Relaxed structures: P63/mmc LiNbO2(0001) on Fm-3m K2Te(111)

4 cells of LiNbO2(0001) on 1 of K2Te(111), with [1-210] along [10-1]; the film is strained by −0.7% and −0.7% in the plane and +0.3% along its normal. The learned potential PET-MAD placed the film on the substrate, for up to three pairs of terminations. DFT then relaxed up to 6 Å on each side of the interface, with the rest of the substrate held and the rest of the film rigid, and the same atoms of each slab alone.

The interface (8 K, 16 Li, 16 Nb, 32 O and 4 Te atoms), relaxed in r2SCAN+rVV10:
76
Lattice="5.7496 0 0 -2.8748 4.9793 0 0 0 51.2" pbc="T T F"
K -0.001 3.322 6.718
Te 0 0.001 7.824
K 2.883 1.669 9.037
K 0 0 11.371
Te 2.875 1.66 12.545
K 0 3.32 13.718
K 2.875 1.66 16.065
Te 0 3.32 17.239
K 0 0 18.413
K 0 3.314 20.746
Te -2.869 4.97 21.902
K 3.048 1.551 23.313
Li 0.257 1.411 24.389
Li 1.777 4.042 24.389
O 1.676 0.694 25.429
O 4.582 0.668 25.382
O 0.301 3.14 25.355
O 3.107 3.172 25.429
Nb -1.183 2.342 26.704
Nb 1.7 2.332 26.745
Nb -2.611 4.821 26.744
Nb 0.249 4.824 26.704
O 4.562 0.68 28.047
O 0.249 3.17 28.046
O 1.702 0.668 28.065
O 3.142 3.162 28.065
Li 0.252 1.506 29.325
Li 3.139 1.502 29.322
Li -1.175 3.992 29.324
Li 1.691 3.999 29.325
O -1.18 2.335 30.601
O 1.694 2.335 30.601
O -2.618 4.825 30.601
O 0.257 4.825 30.601
Nb 1.695 0.675 31.93
Nb 4.57 0.675 31.93
Nb 0.258 3.165 31.93
Nb 3.132 3.165 31.93
O -1.178 2.334 33.26
O 1.697 2.334 33.26
O -2.616 4.824 33.26
O 0.259 4.824 33.26
Li 0.259 1.506 34.53
Li 3.134 1.506 34.53
Li -1.178 3.995 34.53
Li 1.697 3.995 34.53
O 1.698 0.677 35.804
O 4.573 0.677 35.804
O 0.26 3.167 35.804
O 3.135 3.167 35.804
Nb -1.178 2.337 37.131
Nb 1.697 2.337 37.131
Nb -2.615 4.827 37.131
Nb 0.26 4.827 37.131
O 1.696 0.678 38.459
O 4.57 0.678 38.459
O 0.258 3.167 38.459
O 3.133 3.167 38.459
Li 0.252 1.514 39.731
Li 3.143 1.508 39.726
Li -1.169 3.997 39.726
Li 1.69 4.003 39.731
O -1.167 2.328 40.998
O 1.68 2.343 40.966
O -2.632 4.833 40.966
O 0.27 4.818 40.998
Nb 1.686 0.681 42.283
Nb 4.581 0.669 42.342
Nb 0.269 3.159 42.342
Nb 3.124 3.171 42.283
O 1.714 2.324 43.601
O -2.598 4.814 43.601
O -1.201 2.349 43.672
O 0.236 4.838 43.672
Li 3.093 1.53 44.509
Li -1.219 4.019 44.509

The strained slab of P63/mmc LiNbO2(0001) alone (16 Li, 16 Nb and 32 O atoms), relaxed in r2SCAN+rVV10:
64
Lattice="5.7496 0 0 -2.8748 4.9793 0 0 0 33.6" pbc="T T F"
Li 0.281 1.491 6.766
Li 1.719 3.981 6.766
O 4.6 0.658 7.642
O 0.288 3.147 7.642
O 1.667 0.691 7.715
O 3.104 3.181 7.715
Nb -1.192 2.342 8.978
Nb 1.699 2.332 9.027
Nb -2.613 4.822 9.027
Nb 0.246 4.832 8.978
O 1.703 0.671 10.342
O 4.555 0.684 10.32
O 0.243 3.173 10.32
O 3.14 3.16 10.342
Li 0.247 1.512 11.609
Li 3.136 1.503 11.607
Li -1.176 3.993 11.607
Li 1.685 4.001 11.609
O -1.183 2.337 12.872
O 1.692 2.337 12.872
O -2.621 4.827 12.872
O 0.254 4.827 12.872
Nb 1.692 0.678 14.201
Nb 4.567 0.678 14.201
Nb 0.255 3.167 14.201
Nb 3.13 3.167 14.201
O -1.181 2.337 15.531
O 1.694 2.337 15.531
O -2.619 4.827 15.531
O 0.256 4.827 15.531
Li 0.256 1.508 16.801
Li 3.131 1.508 16.801
Li -1.181 3.998 16.801
Li 1.694 3.998 16.801
O 1.695 0.68 18.075
O 4.57 0.68 18.075
O 0.257 3.169 18.075
O 3.132 3.169 18.075
Nb -1.181 2.339 19.402
Nb 1.694 2.339 19.402
Nb -2.618 4.829 19.402
Nb 0.257 4.829 19.402
O 1.693 0.68 20.73
O 4.567 0.68 20.73
O 0.255 3.17 20.73
O 3.13 3.17 20.73
Li 0.249 1.516 22.002
Li 3.14 1.51 21.997
Li -1.172 4 21.997
Li 1.687 4.006 22.002
O 1.677 2.346 23.237
O -2.635 4.835 23.237
O -1.17 2.331 23.269
O 0.267 4.82 23.269
Nb 1.683 0.684 24.554
Nb 4.579 0.672 24.613
Nb 0.266 3.161 24.613
Nb 3.121 3.173 24.554
O 1.711 2.327 25.872
O -1.204 2.351 25.943
O -2.601 4.816 25.872
O 0.233 4.841 25.943
Li 3.09 1.532 26.78
Li -1.222 4.022 26.78
